Relaxed surfaces of Ca3MgZrO6 (R-3c)

Miller indices refer to the conventional cell with roughly a = 9.3 Å, c = 11.1 Å. A slab's termination, or an adsorbate's site, needn't be the most stable one. Unless it was free, the lattice is the bulk crystal's, which may come from another functional.

A (10-11) slab (12 Ca, 4 Mg, 24 O and 4 Zr atoms), relaxed in r2SCAN with the first 16 atoms held:
44
Lattice="6.6079 0 0 -0.2506 6.6032 0 0 0 27.5546" pbc="T T F"
Zr 2.803 2.911 11.466
O 0.831 2.325 11.73
O 2.442 4.87 12.041
Ca 5.486 1.234 12.124
O 6.217 5.585 12.785
Ca 2.182 0.202 13.116
Mg 4.329 4.497 13.116
O 3.314 2.569 13.447
Ca 1.025 3.465 14.108
O 3.885 6.369 14.19
O 0.01 1.472 14.502
Zr 5.856 6.083 14.765
O 5.345 4.09 15.029
O 1.22 5.796 15.34
Ca 4.329 2.097 15.423
O 2.041 2.993 16.084
Ca 1.253 3.96 7.77
O 5.727 4.632 7.934
O 0.512 1.83 8.112
O 4.251 0.748 8.196
Zr 6.183 0.001 8.397
Mg 2.334 1.227 8.937
Ca 4.941 2.787 8.911
O 1.373 5.939 8.875
O 2.719 3.267 9.312
Ca 3.436 5.614 10.002
O 5.561 6.488 10.28
Ca 0.204 4.688 10.935
O 3.259 0.98 10.99
O 4.804 3.581 11.186
Mg 1.137 1.082 16.342
Ca 3.218 5.291 16.379
O 5.467 6.479 16.715
Ca -0.159 4.244 17.218
O 2.909 0.663 17.45
O 4.587 3.12 17.565
Zr 2.556 2.605 18.221
O 0.669 1.816 18.39
Ca 5.166 0.875 18.618
O 2.571 4.636 18.706
O 5.919 5.361 19.308
Ca 1.338 6.354 19.324
Mg 4.485 4.055 19.416
O 3.646 2.214 19.865

A (11-20) slab (18 Ca, 6 Mg, 36 O and 6 Zr atoms), relaxed in r2SCAN with the first 22 atoms held:
66
Lattice="6.6079 0 0 -0.5012 9.1524 0 0 0 27.8691" pbc="T T F"
O 0.511 1.191 12.316
O 2.543 3.385 12.316
Ca 0.37 5.264 12.27
Ca 2.182 8.464 12.27
Ca 4.831 2.288 12.503
O 2.692 6.349 12.921
O -0.14 7.38 12.921
O 5.025 4.792 13.329
O 4.135 8.936 13.329
Zr 0 0 13.935
Mg 1.527 2.288 13.935
Zr 3.053 4.576 13.935
Mg 4.58 6.864 13.935
O 1.971 0.216 14.54
O 1.082 4.36 14.54
O 6.247 1.772 14.948
O 3.414 2.804 14.948
Ca 1.276 6.864 15.366
Ca 3.925 0.688 15.599
Ca 5.737 3.888 15.599
O 3.564 5.767 15.553
O 5.596 7.962 15.553
O 0.097 5.989 7.685
O 2.455 7.74 7.685
Ca 0.716 0.66 7.8
Ca 2.337 3.917 7.8
Ca 4.58 6.864 8.065
O 2.93 1.861 8.319
O 0.123 2.716 8.319
O 5.391 0.012 8.555
O 4.27 4.564 8.555
Zr 6.272 4.613 9.083
Mg 1.276 6.864 9.137
Zr 2.888 9.115 9.083
Mg 4.831 2.288 9.28
O 1.662 4.795 9.783
O 0.89 8.934 9.783
O 5.929 6.31 10.265
O 3.231 7.419 10.265
Ca 1.527 2.288 10.613
O 3.957 1.116 10.77
O 5.704 3.46 10.77
Ca 3.694 5.281 10.901
Ca 5.466 8.448 10.901
Ca 0.641 0.705 16.968
Ca 2.413 3.872 16.968
O 0.402 5.692 17.099
O 2.15 8.036 17.099
Ca 4.58 6.864 17.256
O 2.875 1.733 17.604
O 0.178 2.843 17.604
O 5.216 0.218 18.086
O 4.445 4.358 18.086
Mg 1.276 6.864 18.589
Mg 4.831 2.288 18.732
Zr 3.219 0.037 18.786
Zr -0.166 4.539 18.786
O 1.837 4.588 19.314
O 0.715 9.141 19.314
O 5.983 6.437 19.55
O 3.177 7.292 19.55
Ca 1.527 2.288 19.804
Ca 3.77 5.236 20.07
Ca 5.391 8.493 20.07
O 3.652 1.412 20.184
O 6.009 3.164 20.184

A (21-31) slab (24 Ca, 8 Mg, 48 O and 8 Zr atoms), relaxed in r2SCAN with the first 38 atoms held:
88
Lattice="6.6079 0 0 -0.7518 14.5304 0 0 0 28.5734" pbc="T T F"
Ca -0.131 11.047 11.8
O 3.564 1.799 12.068
Ca 1.276 2.897 12.251
O 1.47 5.534 12.29
Mg 1.025 7.69 12.397
O 4.524 10.254 12.646
O 5.596 3.873 12.787
O 2.191 11.859 12.77
Ca 1.681 14.071 12.848
Zr 2.552 9.852 13.147
O -0.641 12.833 13.108
O 5.746 6.871 13.186
Ca 3.423 5.633 13.446
O 0.26 1.301 13.507
O 2.913 7.845 13.524
O 0.581 9.449 13.648
Mg 4.079 12.014 13.897
Ca 4.58 2.276 14.043
O 3.634 14.17 14.004
O 2.292 3.374 14.226
Ca 5.236 8.656 14.494
Zr 5.606 14.176 14.646
Ca 0.119 5.164 14.798
O 3.063 10.447 15.067
Ca 0.775 11.545 15.249
O 0.969 14.182 15.289
Mg 1.276 1.807 15.396
O 4.774 4.371 15.645
O 2.442 5.976 15.768
Ca 1.932 8.187 15.847
O 5.095 12.52 15.786
Zr 2.803 3.969 16.145
O 6.217 6.95 16.106
O 5.996 0.988 16.185
Ca 2.922 14.281 16.444
O 3.164 1.962 16.523
O -0.241 9.948 16.505
O 0.831 3.566 16.646
O -0.448 13.053 7.576
Ca 4.205 14.279 7.925
O 2.76 0.284 8.177
O 3.457 12.183 8.216
Mg 1.457 12.905 8.181
Zr 5.412 11.582 8.742
Ca 0.476 2.333 9.093
O 0.89 11.295 9.303
Ca 0.792 9.025 9.383
O 5.249 9.622 9.442
O 5.082 1.444 9.562
O 2.709 3.206 9.883
Zr 2.989 1.014 10.067
O -0.183 4.08 10.188
Ca 2.148 5.312 10.172
O 0.222 7.209 10.548
Ca 2.927 11.641 10.527
O 5.144 12.407 10.453
O 1.066 0.999 10.737
O 2.763 13.813 10.842
Mg 4.619 3.09 10.876
O 4.081 5.978 11.015
Ca 4.411 8.291 11.102
O 2.156 9.257 11.152
Ca 4.986 14.46 11.501
Zr 6.002 5.551 11.57
Mg 4.4 6.204 16.866
O 3.948 8.313 17.023
Ca 4.032 11.015 17.086
O 1.664 12.295 17.272
Ca 5.408 2.682 17.43
Ca -0.347 13.784 17.684
Zr 5.954 8.295 17.803
Ca 0.966 5.714 17.933
O 2.928 4.353 18.169
O 1.341 7.96 18.197
Mg 0.704 10.786 18.335
O 4.286 12.989 18.422
Ca 1.933 2.203 18.63
O 5.431 6.49 18.588
O 3.066 0.314 18.852
O 6.401 1.33 18.99
O 5.502 9.785 19.129
Ca 3.207 8.594 19.165
O 2.632 10.705 19.264
Zr 2.278 12.816 19.389
Mg 4.974 0.173 19.647
O 0.302 12.413 19.587
Ca 4.971 11.676 20.272
O 3.511 13.282 20.904

A (01-12) slab (18 Ca, 6 Mg, 36 O and 6 Zr atoms), relaxed in r2SCAN with the first 26 atoms held:
66
Lattice="6.6079 0 0 0 9.5206 0 0 0 29.3303" pbc="T T F"
O 5.966 1.014 12.086
O 2.663 3.746 12.086
O 1.791 6.379 12.668
O 5.095 7.902 12.668
Ca 1.681 1.664 13.17
Ca 4.985 3.096 13.17
O 3.634 0.605 13.642
O 0.33 4.155 13.642
Zr 5.606 0 13.859
Zr 2.302 4.76 13.859
O 4.273 5.365 14.075
O 0.969 8.915 14.075
Ca 6.226 6.425 14.547
Ca 2.922 7.856 14.547
O 6.116 1.619 15.049
O 2.812 3.141 15.049
O 1.941 5.774 15.631
O 5.245 8.507 15.631
Mg 0.524 0 16.147
Ca 3.828 1.432 16.147
Ca 0.524 3.329 16.147
Mg 3.828 4.76 16.147
O 5.716 5.774 16.662
O 2.412 8.507 16.662
O 1.54 1.619 17.244
O 4.844 3.141 17.244
O 0.248 6.28 7.744
O 3.552 8 7.744
Ca 2.49 6.044 8.111
Ca 5.794 8.237 8.111
O 0.843 0.045 8.699
O 4.147 4.716 8.699
Zr 6.079 5.04 9.092
Zr 2.775 9.241 9.092
O 4.494 0.771 9.509
O 1.19 3.989 9.509
Ca 0.05 1.727 10.079
Ca 3.354 3.033 10.079
O 6.239 6.426 10.505
O 2.935 7.855 10.505
O 2.222 0.972 10.995
O 5.526 3.788 10.995
Mg 4.027 0.096 11.559
Mg 0.723 4.665 11.559
Ca 4.129 6.201 11.604
Ca 0.826 8.08 11.604
Ca 1.434 6.373 17.784
Ca 4.738 7.907 17.784
O 3.339 5.266 18.17
O 0.035 9.015 18.17
Zr 5.291 4.773 18.451
Zr 1.987 9.508 18.451
O 4.015 0.698 18.708
O 0.711 4.062 18.708
Ca 6.06 1.767 19.018
Ca 2.756 2.994 19.018
O 5.802 6.363 19.596
O 2.498 7.918 19.596
O 1.75 1.126 20.183
O 5.054 3.634 20.183
Mg 3.537 0.019 20.623
Mg 0.233 4.741 20.623
Ca 3.555 6.456 20.91
Ca 0.251 7.825 20.91
O 1.44 5.922 21.436
O 4.744 8.359 21.436
